Relaxed structures: Sr2Ni4Ga3Sn

In Sr2Ni4Ga3Sn, one Ga atom in 9 (4-fold site) was replaced by Li, Hg or Pb. All runs used one cell of 30 atoms, in which the atoms and the lattice relaxed.

Li substituting for Ga (4-fold site) in Sr2Ni4Ga3Sn (C222), 1 in 9, relaxed in PBEsol:
{"group": "C222", "cell": {"a": 6.031, "b": 18.195, "c": 9.852}, "sites": [["Ga", "4h", 0, 0.3306, 0.5], ["Ga", "4k", 0.25, 0.25, 0.8838], ["Ga", "8l", 0.2493, 0.4159, 0.1097], ["Li", "2d", 0, 0, 0.5], ["Ni", "2a", 0, 0, 0], ["Ni", "2b", 0, 0.5, 0], ["Ni", "4g", 0, 0.1686, 0], ["Ni", "4g", 0, 0.3313, 0], ["Ni", "4k", 0.25, 0.25, 0.6341], ["Ni", "8l", 0.23, 0.4117, 0.3558], ["Sn", "2c", 0, 0.5, 0.5], ["Sn", "4h", 0, 0.1614, 0.5], ["Sr", "4k", 0.25, 0.25, 0.2367], ["Sr", "8l", 0.249, 0.0829, 0.7652]]}

Li substituting for Ga (4-fold site) in Sr2Ni4Ga3Sn (C222), 1 in 9, relaxed in r2SCAN:
{"group": "C222", "cell": {"a": 6.072, "b": 18.336, "c": 9.928}, "sites": [["Ga", "4h", 0, 0.3302, 0.5], ["Ga", "4k", 0.25, 0.25, 0.8863], ["Ga", "8l", 0.2492, 0.4162, 0.1097], ["Li", "2d", 0, 0, 0.5], ["Ni", "2a", 0, 0, 0], ["Ni", "2b", 0, 0.5, 0], ["Ni", "4g", 0, 0.1679, 0], ["Ni", "4g", 0, 0.332, 0], ["Ni", "4k", 0.25, 0.25, 0.6344], ["Ni", "8l", 0.2294, 0.4113, 0.3568], ["Sn", "2c", 0, 0.5, 0.5], ["Sn", "4h", 0, 0.1618, 0.5], ["Sr", "4k", 0.25, 0.25, 0.2366], ["Sr", "8l", 0.2489, 0.0831, 0.7644]]}

Li substituting for Ga (4-fold site) in Sr2Ni4Ga3Sn (C222), 1 in 9, relaxed in HSE06:
{"group": "C222", "cell": {"a": 6.094, "b": 18.588, "c": 9.831}, "sites": [["Ga", "4h", 0, 0.3308, 0.5], ["Ga", "4k", 0.25, 0.25, 0.8875], ["Ga", "8l", 0.249, 0.4162, 0.1078], ["Li", "2d", 0, 0, 0.5], ["Ni", "2a", 0, 0, 0], ["Ni", "2b", 0, 0.5, 0], ["Ni", "4g", 0, 0.1679, 0], ["Ni", "4g", 0, 0.3318, 0], ["Ni", "4k", 0.25, 0.25, 0.632], ["Ni", "8l", 0.2311, 0.4118, 0.3586], ["Sn", "2c", 0, 0.5, 0.5], ["Sn", "4h", 0, 0.162, 0.5], ["Sr", "4k", 0.25, 0.25, 0.2363], ["Sr", "8l", 0.2489, 0.0829, 0.7644]]}

Hg substituting for Ga (4-fold site) in Sr2Ni4Ga3Sn (C222), 1 in 9, relaxed in PBEsol:
{"group": "C222", "cell": {"a": 6.071, "b": 18.316, "c": 9.793}, "sites": [["Ga", "4h", 0, 0.3306, 0.5], ["Ga", "4k", 0.25, 0.25, 0.8886], ["Ga", "8l", 0.249, 0.4167, 0.1116], ["Hg", "2d", 0, 0, 0.5], ["Ni", "2a", 0, 0, 0], ["Ni", "2b", 0, 0.5, 0], ["Ni", "4g", 0, 0.1664, 0], ["Ni", "4g", 0, 0.3332, 0], ["Ni", "4k", 0.25, 0.25, 0.6392], ["Ni", "8l", 0.2333, 0.411, 0.3592], ["Sn", "2c", 0, 0.5, 0.5], ["Sn", "4h", 0, 0.1674, 0.5], ["Sr", "4k", 0.25, 0.25, 0.234], ["Sr", "8l", 0.2495, 0.0839, 0.765]]}

Hg substituting for Ga (4-fold site) in Sr2Ni4Ga3Sn (C222), 1 in 9, relaxed in r2SCAN:
{"group": "C222", "cell": {"a": 6.115, "b": 18.453, "c": 9.868}, "sites": [["Ga", "4h", 0, 0.3305, 0.5], ["Ga", "4k", 0.25, 0.25, 0.89], ["Ga", "8l", 0.2489, 0.4168, 0.1111], ["Hg", "2d", 0, 0, 0.5], ["Ni", "2a", 0, 0, 0], ["Ni", "2b", 0, 0.5, 0], ["Ni", "4g", 0, 0.1661, 0], ["Ni", "4g", 0, 0.3334, 0], ["Ni", "4k", 0.25, 0.25, 0.6392], ["Ni", "8l", 0.2333, 0.4108, 0.3602], ["Sn", "2c", 0, 0.5, 0.5], ["Sn", "4h", 0, 0.168, 0.5], ["Sr", "4k", 0.25, 0.25, 0.2343], ["Sr", "8l", 0.2495, 0.084, 0.7644]]}

Hg substituting for Ga (4-fold site) in Sr2Ni4Ga3Sn (C222), 1 in 9, relaxed in HSE06:
{"group": "C222", "cell": {"a": 6.148, "b": 18.668, "c": 9.772}, "sites": [["Ga", "4h", 0, 0.1698, 0.5], ["Ga", "4k", 0.25, 0.25, 0.1088], ["Ga", "8l", 0.2482, 0.0833, 0.8903], ["Hg", "2c", 0, 0.5, 0.5], ["Ni", "2a", 0, 0, 0], ["Ni", "2b", 0, 0.5, 0], ["Ni", "4g", 0, 0.167, 0], ["Ni", "4g", 0, 0.334, 0], ["Ni", "4k", 0.25, 0.25, 0.3629], ["Ni", "8l", 0.2326, 0.0893, 0.6373], ["Sn", "2d", 0, 0, 0.5], ["Sn", "4h", 0, 0.3321, 0.5], ["Sr", "4k", 0.25, 0.25, 0.7658], ["Sr", "8l", 0.2494, 0.4159, 0.2355]]}

Pb substituting for Ga (4-fold site) in Sr2Ni4Ga3Sn (C222), 1 in 9, relaxed in PBEsol:
{"group": "C222", "cell": {"a": 6.089, "b": 18.424, "c": 9.788}, "sites": [["Ga", "4h", 0, 0.3317, 0.5], ["Ga", "4k", 0.25, 0.25, 0.8906], ["Ga", "8l", 0.2493, 0.4168, 0.1114], ["Ni", "2a", 0, 0, 0], ["Ni", "2b", 0, 0.5, 0], ["Ni", "4g", 0, 0.166, 0], ["Ni", "4g", 0, 0.3335, 0], ["Ni", "4k", 0.25, 0.25, 0.6413], ["Ni", "8l", 0.2363, 0.4109, 0.3602], ["Pb", "2d", 0, 0, 0.5], ["Sn", "2c", 0, 0.5, 0.5], ["Sn", "4h", 0, 0.1704, 0.5], ["Sr", "4k", 0.25, 0.25, 0.2331], ["Sr", "8l", 0.249, 0.4152, 0.7668]]}

Pb substituting for Ga (4-fold site) in Sr2Ni4Ga3Sn (C222), 1 in 9, relaxed in r2SCAN:
{"group": "C222", "cell": {"a": 6.131, "b": 18.53, "c": 9.882}, "sites": [["Ga", "4h", 0, 0.332, 0.5], ["Ga", "4k", 0.25, 0.25, 0.8912], ["Ga", "8l", 0.2489, 0.4166, 0.1103], ["Ni", "2a", 0, 0, 0], ["Ni", "2b", 0, 0.5, 0], ["Ni", "4g", 0, 0.1661, 0], ["Ni", "4g", 0, 0.3333, 0], ["Ni", "4k", 0.25, 0.25, 0.6407], ["Ni", "8l", 0.2365, 0.411, 0.3607], ["Pb", "2d", 0, 0, 0.5], ["Sn", "2c", 0, 0.5, 0.5], ["Sn", "4h", 0, 0.1706, 0.5], ["Sr", "4k", 0.25, 0.25, 0.2337], ["Sr", "8l", 0.2492, 0.4153, 0.7662]]}

Pb substituting for Ga (4-fold site) in Sr2Ni4Ga3Sn (C222), 1 in 9, relaxed in HISS:
{"group": "C222", "cell": {"a": 6.129, "b": 18.683, "c": 9.754}, "sites": [["Ga", "4h", 0, 0.1677, 0.5], ["Ga", "4k", 0.25, 0.25, 0.1063], ["Ga", "8l", 0.2486, 0.0835, 0.8933], ["Ni", "2a", 0, 0, 0], ["Ni", "2b", 0, 0.5, 0], ["Ni", "4g", 0, 0.1672, 0], ["Ni", "4g", 0, 0.3336, 0], ["Ni", "4k", 0.25, 0.25, 0.3626], ["Ni", "8l", 0.2371, 0.0886, 0.6364], ["Pb", "2c", 0, 0.5, 0.5], ["Sn", "2d", 0, 0, 0.5], ["Sn", "4h", 0, 0.33, 0.5], ["Sr", "4k", 0.25, 0.25, 0.7661], ["Sr", "8l", 0.2494, 0.0847, 0.2337]]}

Pb substituting for Ga (4-fold site) in Sr2Ni4Ga3Sn (C222), 1 in 9, relaxed in HSE06:
{"group": "C222", "cell": {"a": 6.154, "b": 18.734, "c": 9.804}, "sites": [["Ga", "4h", 0, 0.1678, 0.5], ["Ga", "4k", 0.25, 0.25, 0.1073], ["Ga", "8l", 0.2488, 0.0835, 0.892], ["Ni", "2a", 0, 0, 0], ["Ni", "2b", 0, 0.5, 0], ["Ni", "4g", 0, 0.1671, 0], ["Ni", "4g", 0, 0.3337, 0], ["Ni", "4k", 0.25, 0.25, 0.3621], ["Ni", "8l", 0.2371, 0.0886, 0.637], ["Pb", "2c", 0, 0.5, 0.5], ["Sn", "2d", 0, 0, 0.5], ["Sn", "4h", 0, 0.33, 0.5], ["Sr", "4k", 0.25, 0.25, 0.7662], ["Sr", "8l", 0.2492, 0.0847, 0.2335]]}
